Relaxed surfaces of Rb3Cr7O12 (C2/m)

Miller indices refer to the conventional cell with roughly a = 16.6 Å, b = 3.0 Å, c = 10.6 Å, beta = 97.0°. A slab's termination, or an adsorbate's site, needn't be the most stable one. Unless it was free, the lattice is the bulk crystal's, which may come from another functional.

A (401) slab (28 Cr, 48 O and 12 Rb atoms), relaxed in RPBE with the first 30 atoms held:
88
Lattice="6.1465 0 0 -1.5366 23.8178 0 0 0 23.503" pbc="T T F"
O 0 1.185 10.627
O 3.073 1.185 10.627
Cr 1.537 21.233 10.589
Cr 4.61 21.233 10.589
Rb 1.537 17.265 10.777
Rb 4.61 17.265 10.777
O 0 19.95 10.892
O 3.073 19.95 10.892
O 1.537 6.509 11.245
O 4.61 6.509 11.245
Cr 0 5.27 11.485
Cr 3.073 5.27 11.485
O 1.537 3.773 11.555
O 4.61 3.773 11.555
Rb 0 8.782 11.752
Rb 3.073 8.782 11.752
O 1.537 13.791 11.948
O 4.61 13.791 11.948
Cr 0 12.293 12.018
Cr 3.073 12.293 12.018
O 1.537 11.055 12.258
O 4.61 11.055 12.258
O 1.537 21.431 12.611
O 4.61 21.431 12.611
Rb 1.537 0.299 12.726
Rb 4.61 0.299 12.726
O 0 16.379 12.876
O 3.073 16.379 12.876
Cr 0 20.149 12.914
Cr 3.073 20.149 12.914
Rb 1.536 8.197 6.573
Rb 3.073 18.948 7.762
O 1.531 23.659 8.243
O 4.616 23.659 8.243
Cr 0.001 22.274 8.388
Cr 3.073 22.334 8.398
O 1.553 21.045 8.458
O 4.594 21.044 8.466
Rb 4.61 10.594 8.659
O 0.013 7.52 8.791
O 3.061 7.52 8.791
O 1.537 2.548 9.001
O 4.61 2.548 9.003
Cr 1.537 6.378 9.326
Cr 4.61 6.408 9.288
Cr 1.536 0.658 9.472
Cr 4.61 0.668 9.484
O -0.002 5.041 9.496
O 3.076 5.041 9.495
O 0 14.967 9.593
O 3.073 14.981 9.585
Cr 1.536 13.849 9.996
Cr 4.609 13.897 10.016
Cr 0.001 3.09 10.067
Cr 3.073 3.09 10.067
O -0.014 12.455 10.065
O 3.087 12.459 10.062
O 0 22.544 10.262
O 3.074 22.551 10.277
O 1.537 18.837 13.241
O 4.61 18.83 13.226
O 0.014 5.105 13.441
O 3.059 5.109 13.438
Cr 0.003 14.474 13.437
Cr 3.071 14.474 13.436
Cr 1.536 3.666 13.488
Cr 4.61 3.715 13.507
O 0 2.583 13.918
O 3.074 2.597 13.91
O 0.003 12.523 14.008
O 3.07 12.523 14.007
Cr 1.537 16.906 14.031
Cr 4.61 16.896 14.019
Cr 1.537 11.155 14.215
Cr 4.61 11.186 14.178
O 1.537 15.017 14.502
O 4.61 15.015 14.5
O -0.013 10.044 14.712
O 3.086 10.044 14.712
Rb 1.537 6.969 14.844
O -0.016 20.337 15.045
O 3.089 20.338 15.037
Cr 4.61 19.047 15.104
Cr 1.536 19.108 15.115
O 0.006 17.722 15.26
O 3.067 17.723 15.26
Rb 4.609 22.435 15.74
Rb 4.61 9.366 16.93

A (401) slab with H added as an adsorbate (28 Cr, 1 H, 48 O and 12 Rb atoms, net moment 0.1 μB), relaxed in RPBE with the first 49 atoms held:
89
Lattice="6.1465 0 0 -1.5366 23.8178 0 0 0 23.503" pbc="T T F"
Rb 1.536 8.197 5.323
Rb 3.073 18.948 6.512
O 1.531 23.659 6.993
O 4.616 23.659 6.993
Cr 0.001 22.274 7.138
Cr 3.073 22.334 7.148
O 1.553 21.045 7.208
O 4.594 21.044 7.216
Rb 4.61 10.594 7.409
O 0.013 7.52 7.541
O 3.061 7.52 7.541
O 1.537 2.548 7.751
O 4.61 2.548 7.753
Cr 4.61 6.408 8.038
Cr 1.537 6.378 8.076
Cr 1.536 0.658 8.222
Cr 4.61 0.668 8.234
O -0.002 5.041 8.246
O 3.076 5.041 8.245
O 0 14.967 8.343
O 3.073 14.981 8.335
Cr 1.536 13.849 8.746
Cr 0.001 3.09 8.817
Cr 3.073 3.09 8.817
O -0.014 12.455 8.815
O 3.087 12.459 8.812
Cr 4.609 13.897 8.766
O 0 22.544 9.012
O 3.074 22.551 9.027
Cr 1.537 21.233 9.339
Cr 4.61 21.233 9.339
O 0 1.185 9.377
O 3.073 1.185 9.377
Rb 1.537 17.265 9.527
Rb 4.61 17.265 9.527
O 0 19.95 9.642
O 3.073 19.95 9.642
O 1.537 6.509 9.995
O 4.61 6.509 9.995
Cr 0 5.27 10.235
Cr 3.073 5.27 10.235
O 1.537 3.773 10.305
O 4.61 3.773 10.305
Rb 0 8.782 10.502
Rb 3.073 8.782 10.502
O 1.537 13.791 10.698
O 4.61 13.791 10.698
Cr 0 12.293 10.768
Cr 3.073 12.293 10.768
O 4.61 11.052 10.933
O 1.537 11.063 10.999
O 1.536 21.452 11.319
O 4.61 21.467 11.338
Rb 1.55 0.303 11.569
Rb 4.602 0.388 11.595
Cr 0 20.215 11.62
Cr 3.073 20.217 11.629
O 0.015 16.342 11.686
O 3.058 16.342 11.687
O 1.537 18.866 11.972
O 4.609 18.855 11.966
Cr -0.055 14.432 12.146
Cr 3.128 14.432 12.146
Cr 1.536 3.673 12.241
O 0.013 5.111 12.189
O 3.061 5.114 12.188
Cr 4.61 3.731 12.263
O 0.001 2.584 12.684
O 3.073 2.597 12.674
O -0.01 12.517 12.77
O 3.083 12.516 12.77
Cr 4.609 16.91 12.793
Cr 1.537 17.031 12.794
Cr 1.537 11.121 12.947
Cr 4.61 11.148 12.882
O 4.61 14.993 13.264
O -0.011 10.015 13.402
O 3.085 10.015 13.403
O 1.536 14.998 13.351
Rb 1.536 6.926 13.628
Cr 4.61 19.124 13.829
O -0.032 20.41 13.785
O 3.104 20.412 13.776
Cr 1.535 19.212 13.899
O 0.003 17.76 14.001
O 3.069 17.76 14.001
H 1.535 14.696 14.273
Rb 4.606 22.483 14.629
Rb 4.61 9.251 15.662

A (401) slab (28 Cr, 48 O and 12 Rb atoms), relaxed in RPBE with the first 49 atoms held:
88
Lattice="6.1465 0 0 -1.5366 23.8178 0 0 0 23.503" pbc="T T F"
Rb 1.536 8.197 5.323
Rb 3.073 18.948 6.512
O 1.531 23.659 6.993
O 4.616 23.659 6.993
Cr 0.001 22.274 7.138
Cr 3.073 22.334 7.148
O 1.553 21.045 7.208
O 4.594 21.044 7.216
Rb 4.61 10.594 7.409
O 0.013 7.52 7.541
O 3.061 7.52 7.541
O 1.537 2.548 7.751
O 4.61 2.548 7.753
Cr 4.61 6.408 8.038
Cr 1.537 6.378 8.076
Cr 1.536 0.658 8.222
Cr 4.61 0.668 8.234
O -0.002 5.041 8.246
O 3.076 5.041 8.245
O 0 14.967 8.343
O 3.073 14.981 8.335
Cr 1.536 13.849 8.746
Cr 0.001 3.09 8.817
Cr 3.073 3.09 8.817
O -0.014 12.455 8.815
O 3.087 12.459 8.812
Cr 4.609 13.897 8.766
O 0 22.544 9.012
O 3.074 22.551 9.027
Cr 1.537 21.233 9.339
Cr 4.61 21.233 9.339
O 0 1.185 9.377
O 3.073 1.185 9.377
Rb 1.537 17.265 9.527
Rb 4.61 17.265 9.527
O 0 19.95 9.642
O 3.073 19.95 9.642
O 1.537 6.509 9.995
O 4.61 6.509 9.995
Cr 0 5.27 10.235
Cr 3.073 5.27 10.235
O 1.537 3.773 10.305
O 4.61 3.773 10.305
Rb 0 8.782 10.502
Rb 3.073 8.782 10.502
O 1.537 13.791 10.698
O 4.61 13.791 10.698
Cr 0 12.293 10.768
Cr 3.073 12.293 10.768
O 4.61 11.04 10.926
O 1.537 11.049 11.003
O 1.536 21.468 11.315
O 4.609 21.48 11.337
Rb 1.548 0.278 11.564
Rb 4.6 0.367 11.593
Cr 0.001 20.222 11.628
Cr 3.071 20.224 11.636
O 0 16.353 11.672
O 3.072 16.353 11.674
O 1.536 18.879 11.978
O 4.609 18.873 11.96
Cr 1.536 3.68 12.24
O 0.014 5.115 12.191
O 3.059 5.119 12.189
Cr 0.001 14.466 12.22
Cr 3.071 14.466 12.22
Cr 4.61 3.736 12.261
O 0.001 2.599 12.684
O 3.073 2.61 12.675
O -0.003 12.501 12.76
O 3.076 12.501 12.759
Cr 1.536 16.919 12.801
Cr 4.609 16.908 12.788
Cr 1.536 11.133 12.95
Cr 4.61 11.154 12.867
O 1.536 15.018 13.284
O 4.61 15.017 13.283
O -0.016 10.009 13.41
O 3.089 10.008 13.41
Rb 1.536 7.001 13.581
Cr 4.61 19.097 13.832
Cr 1.534 19.16 13.846
O -0.017 20.395 13.77
O 3.087 20.395 13.763
O 0.003 17.771 14.008
O 3.068 17.771 14.007
Rb 4.603 22.435 14.6
Rb 4.61 9.372 15.65
